Relaxed point defects in Sc3V6C8 (R-3)

Each is one defect in a periodic cell, named by the atoms that it adds and removes. Nearby atoms may have rearranged, and its site needn't be the most stable one. Unless it was free, the lattice is the bulk crystal's, which may come from another functional.

One interstitial He atom (C32HeSc12V24), relaxed in r2SCAN with the lattice free:
69
Lattice="5.3011 3.0606 -7.5078 0 6.1212 7.5078 5.3011 -3.0606 7.5078" pbc="T T T"
Sc 5.301 3.061 -3.851
Sc 2.651 1.53 -3.754
C 4.429 1.52 -2.291
C 7.072 3.076 -2.291
C 4.403 4.586 -2.291
V 6.279 1.731 -1.229
V 3.661 2.879 -1.229
V 5.964 4.572 -1.229
He 0 0 0
C 2.655 1.533 0
C 7.947 1.533 0
C 5.301 3.061 -0.001
C 5.301 6.116 0
V 7.286 0.005 1.229
V 4.314 1.725 1.228
V 1.663 2.869 1.229
V 6.952 2.874 1.228
V 4.638 4.583 1.228
V 6.955 6.307 1.229
V 2.041 0.005 1.257
V 9.578 1.765 1.257
V 4.285 7.412 1.257
C 3.565 0.002 2.297
C 8.853 0.001 2.278
C 0.876 1.514 2.278
C 6.176 1.518 2.288
C 3.527 3.074 2.288
C 8.819 3.086 2.297
C 6.2 4.59 2.288
C 3.52 6.094 2.297
C 6.175 7.667 2.278
Sc 5.303 0.004 3.661
Sc 2.653 4.587 3.661
Sc 7.947 4.591 3.661
Sc 2.651 -1.53 3.754
Sc 2.655 1.53 3.847
Sc 7.949 1.534 3.847
Sc 0 3.061 3.754
Sc 5.301 3.061 3.754
Sc 5.299 6.117 3.847
C 4.428 -1.545 5.23
C 7.082 0.027 5.211
C 4.403 1.531 5.22
C 1.784 3.035 5.211
C 7.075 3.047 5.22
C 4.426 4.603 5.22
C 9.727 4.607 5.23
C 1.749 6.12 5.23
C 7.037 6.12 5.211
V 6.318 -1.291 6.251
V 3.648 -0.186 6.278
V 5.965 1.538 6.28
V 3.651 3.247 6.28
V 8.939 3.252 6.278
V 1.025 4.356 6.251
V 6.288 4.397 6.28
V 3.316 6.116 6.278
V 8.561 6.117 6.251
C 5.301 0.005 7.508
C 5.301 3.061 7.509
C 2.655 4.589 7.508
C 7.947 4.588 7.508
V 4.638 1.549 8.737
V 6.941 3.242 8.737
V 4.324 4.39 8.737
C 6.199 1.535 9.799
C 3.531 3.046 9.799
C 6.173 4.601 9.799
Sc 5.301 3.061 11.359
